Relaxed surfaces of BaSi2O5 (P21/c)

Miller indices refer to the conventional cell with roughly a = 5.3 Å, b = 8.2 Å, c = 10.4 Å, beta = 90.4°. A slab's termination, or an adsorbate's site, needn't be the most stable one. Unless it was free, the lattice is the bulk crystal's, which may come from another functional.

A (100) slab (8 Ba, 40 O and 16 Si atoms), relaxed in r2SCAN:
64
Lattice="8.0986 0 0 0 10.213 0 0 0 27.2021" pbc="T T F"
Ba 0.928 3.263 8.291
Ba 3.122 8.369 8.291
O 3.055 0.25 9.337
O 3.14 3.227 9.272
O 0.994 5.357 9.337
O 0.909 8.334 9.272
O 0.696 1.257 10.006
O 6.889 2.917 10.003
O 3.353 6.363 10.006
O 5.259 8.023 10.003
O 6.344 0.262 10.078
O 5.804 5.368 10.078
Si 2.127 0.609 10.555
Si 1.923 5.716 10.555
Si 7.293 1.448 10.69
Si 4.855 6.555 10.69
Si 3.311 3.216 10.833
Si 0.738 8.323 10.833
Si 6.231 4.082 11.01
Si 5.917 9.188 11.01
O 2.745 1.804 11.543
O 4.8 3.374 11.485
O 2.35 4.419 11.494
O 1.304 6.911 11.543
O 7.348 8.48 11.485
O 1.7 9.526 11.494
O 7.177 4.433 12.221
O 4.971 9.54 12.221
O 7.306 1.484 12.259
O 4.842 6.59 12.259
Ba 4.981 1.501 13.63
Ba 0.931 3.028 13.572
Ba 7.167 6.608 13.63
Ba 3.118 8.135 13.572
O 3.256 3.046 14.943
O 0.793 8.152 14.943
O 3.127 0.097 14.981
O 0.922 5.203 14.981
O 6.399 0.111 15.708
O 0.75 1.156 15.717
O 6.794 2.725 15.659
O 5.749 5.217 15.708
O 3.299 6.263 15.717
O 5.354 7.832 15.659
Si 2.182 0.448 16.192
Si 1.868 5.555 16.192
Si 7.361 1.314 16.369
Si 4.787 6.42 16.369
Si 3.244 3.082 16.512
Si 0.805 8.188 16.512
Si 6.176 3.92 16.647
Si 5.972 9.027 16.647
O 2.294 4.268 17.124
O 1.755 9.375 17.124
O 2.839 1.613 17.199
O 4.745 3.273 17.196
O 1.21 6.72 17.199
O 7.403 8.379 17.196
O 7.189 1.302 17.93
O 7.105 4.279 17.865
O 4.959 6.409 17.93
O 5.043 9.386 17.865
Ba 4.977 1.267 18.911
Ba 7.171 6.373 18.911

A (100) slab (8 Ba, 40 O and 16 Si atoms), relaxed in r2SCAN:
64
Lattice="8.0986 0 0 0 10.213 0 0 0 27.0439" pbc="T T F"
Ba 4.865 1.619 8.217
Ba 7.283 6.726 8.217
O 3.076 0.423 9.114
O 0.973 5.529 9.114
O 3.641 3.391 9.197
O 0.409 8.498 9.197
O 0.671 1.408 9.845
O 3.378 6.515 9.845
O 6.678 2.987 9.981
O 5.47 8.094 9.981
O 6.345 0.394 10.064
O 5.803 5.5 10.064
Si 2.113 0.775 10.307
Si 1.937 5.881 10.307
Si 7.36 1.608 10.623
Si 4.788 6.715 10.623
Si 3.349 3.394 10.742
Si 0.7 8.501 10.742
Si 6.174 4.189 11.028
Si 5.973 9.296 11.028
O 2.292 4.558 11.244
O 1.757 9.664 11.244
O 2.749 1.953 11.327
O 1.3 7.059 11.327
O 4.736 3.605 11.614
O 7.412 8.711 11.614
O 7.386 1.628 12.192
O 7.188 4.563 12.17
O 4.762 6.734 12.192
O 4.96 9.669 12.17
Ba 1.007 3.2 13.424
Ba 3.042 8.307 13.424
Ba 5.056 1.618 13.62
Ba 7.092 6.724 13.62
O 3.139 0.255 14.874
O 3.337 3.19 14.851
O 0.911 5.362 14.874
O 0.713 8.297 14.851
O 0.687 1.213 15.43
O 3.362 6.32 15.43
O 6.799 2.866 15.717
O 5.349 7.972 15.717
O 6.342 0.26 15.8
O 5.806 5.367 15.8
Si 2.125 0.629 16.016
Si 1.924 5.735 16.016
Si 7.399 1.424 16.302
Si 4.749 6.53 16.302
Si 3.311 3.21 16.421
Si 0.739 8.316 16.421
Si 6.162 4.043 16.737
Si 5.986 9.15 16.737
O 2.296 4.424 16.98
O 1.753 9.531 16.98
O 2.629 1.831 17.063
O 1.42 6.937 17.063
O 4.72 3.41 17.199
O 7.428 8.516 17.199
O 7.69 1.427 17.847
O 4.458 6.533 17.847
O 7.125 4.395 17.93
O 5.023 9.502 17.93
Ba 0.816 3.199 18.827
Ba 3.234 8.305 18.827

A (10-2) slab (12 Ba, 60 O and 24 Si atoms), relaxed in r2SCAN:
96
Lattice="8.0986 0 0 0 15.0568 0 0 0 26.7413" pbc="T T F"
O 0.52 6.769 7.901
O 3.53 14.297 7.901
Ba 7.427 4.689 8.057
Ba 4.721 12.217 8.057
O 5.388 6.763 8.482
O 6.76 14.291 8.482
O 2.422 1.692 8.649
O 7.231 2.085 8.564
O 1.627 9.22 8.649
O 4.917 9.613 8.564
Si 3.358 0.459 8.884
Si 0.691 7.987 8.884
Si 6.461 0.816 9.045
Si 5.687 8.345 9.045
O 4.895 1.02 9.329
O 7.253 8.548 9.329
O 3.221 5.864 9.882
Si 4.743 6.304 9.94
O 0.829 13.392 9.882
Si 7.405 13.833 9.94
O 0.791 4.715 10.145
O 3.258 12.243 10.145
O 1.155 7.377 10.467
O 2.894 14.906 10.467
O 7.132 0.291 10.571
Ba 1.098 2.214 10.621
O 5.69 5.18 10.637
Si 1.75 5.862 10.646
O 5.016 7.819 10.571
Ba 2.951 9.742 10.621
O 6.458 12.709 10.637
Si 2.299 13.39 10.646
O 3.251 3.25 11.773
O 0.799 10.778 11.773
Ba 4.831 1.227 12.099
Ba 7.317 8.755 12.099
Si 6.1 5.075 12.249
Si 6.048 12.604 12.249
O 2.181 5.67 12.257
O 1.868 13.198 12.257
O 6.661 3.52 12.479
O 5.487 11.048 12.479
O 7.066 6.226 12.713
O 5.082 13.755 12.713
Si 3.198 4.463 12.764
Si 0.851 11.992 12.764
O 4.66 5.151 13.073
O 7.488 12.679 13.073
O 0.61 2.377 13.668
O 3.439 9.906 13.668
O 3.017 1.302 14.028
Si 7.247 3.065 13.978
O 1.032 8.831 14.028
Si 4.901 10.594 13.978
O 2.611 4.009 14.263
O 1.438 11.537 14.263
O 6.23 1.859 14.484
Si 2.051 2.453 14.492
O 5.918 9.387 14.484
Si 1.999 9.981 14.492
Ba 0.782 6.301 14.643
Ba 3.267 13.83 14.643
O 7.3 4.279 14.968
O 4.848 11.807 14.968
Si 5.8 1.667 16.095
O 1.641 2.348 16.105
Ba 5.147 5.315 16.12
Si 6.348 9.195 16.095
O 2.408 9.876 16.105
Ba 7 12.843 16.12
O 3.082 7.238 16.17
O 0.967 14.766 16.17
O 5.205 0.151 16.275
O 6.943 7.679 16.275
O 4.841 2.814 16.596
O 7.307 10.342 16.596
Si 0.693 1.224 16.802
Si 3.356 8.753 16.802
O 7.27 1.665 16.859
O 4.878 9.193 16.859
O 0.846 6.509 17.412
O 3.204 14.037 17.412
Si 2.412 6.712 17.696
Si 1.637 14.24 17.696
Si 7.407 7.07 17.857
Si 4.741 14.598 17.857
O 6.472 5.837 18.093
O 5.676 13.365 18.093
O 3.181 5.444 18.177
O 0.868 12.972 18.177
O 1.339 0.765 18.259
O 2.711 8.294 18.259
Ba 3.377 2.84 18.685
Ba 0.672 10.368 18.685
O 4.569 0.76 18.84
O 7.579 8.288 18.84

A (11-1) slab (12 Ba, 60 O and 24 Si atoms), relaxed in r2SCAN with the first 46 atoms held:
96
Lattice="9.8824 0 0 -3.0965 11.1285 0 0 0 30.3981" pbc="T T F"
O 6.87 5.496 12.115
Ba 4.247 6.92 12.158
O 3.42 9.38 12.285
O -1.347 7.432 12.522
O 6.046 2.966 12.555
Si 0.138 8.173 12.619
O 1.192 6.867 12.669
O 5.59 0.52 13.471
Si 3.548 10.343 13.521
O 0.737 4.421 13.585
O 5.033 11.083 13.618
O 0.266 9.136 13.855
Ba 2.535 0.466 13.982
O -0.087 1.891 14.025
Si 1.229 5.935 14.061
O 2.838 5.852 14.387
O 5.381 7.949 14.405
Si -0.17 3.466 14.597
Si 8.931 0.708 14.839
O 8.243 3.985 14.809
Ba 7.498 6.468 14.989
O 3.343 9.584 14.985
O 3.212 2.725 15.19
O 0.325 6.509 15.208
Ba 5.922 2.766 15.409
O -2.903 10.778 15.414
O 5.177 5.248 15.589
Si 4.488 8.525 15.559
Si 3.708 5.767 15.801
O 8.039 1.285 15.993
O 0.7 3.382 16.012
Si 2.308 3.299 16.337
O 3.625 7.343 16.373
Ba 1.002 8.767 16.416
O 3.271 0.098 16.543
O 2.8 4.813 16.813
O 5.29 9.279 16.78
O -2.053 8.714 16.927
Si 6.775 10.019 16.877
O 2.345 2.367 17.729
Si 3.399 1.061 17.779
O 7.374 6.267 17.843
O 4.884 1.801 17.876
O -2.979 10.982 18.113
Ba 9.172 2.313 18.24
O 6.549 3.737 18.283
Ba 6.756 4.872 7.643
O 7.03 7.27 7.872
O 4.494 4.785 8.082
Si 7.583 7.761 9.238
O -1.526 9.164 9.308
O 3.771 2.638 9.417
Si 4.278 4.193 9.545
O 3.015 0.125 9.818
O -1.38 6.479 10.001
O 5.881 4.123 10.133
Si 2.989 1.641 10.433
O 3.372 5.026 10.572
O 6.562 7.698 10.617
Si -0.787 9.978 10.556
O 1.519 2.183 10.764
Ba 0.84 4.605 10.792
O 6.524 0.993 10.922
O 8.327 3.509 11.076
Ba 9.075 0.798 11.165
O 0.306 8.892 11.161
Si 6.838 3.901 11.449
Si 7.642 6.725 11.392
O -1.781 10.464 11.694
O 3.927 1.556 11.809
Si 5.548 1.427 12.054
Si -2.011 7.806 18.344
O -0.39 7.678 18.589
O 2.222 9.898 18.704
Si 6.582 5.333 18.949
Si 5.777 2.508 19.006
O 3.231 0.341 19.237
Ba 4.345 8.435 19.233
O 5.093 5.725 19.322
O 6.895 8.24 19.476
Ba 2.698 4.629 19.607
O 2.018 7.05 19.634
O 6.858 1.535 19.781
O 0.166 4.207 19.826
Si 1.227 10.384 19.842
Si 0.548 7.592 19.965
O 7.538 5.111 20.265
O 4.917 2.755 20.397
O 0.522 9.109 20.58
Si -0.741 5.041 20.853
O -0.233 6.596 20.982
O 5.063 0.07 21.09
Si 5.836 1.472 21.16
O -0.957 4.449 22.316
O 6.389 1.964 22.526
Ba 6.664 4.361 22.755
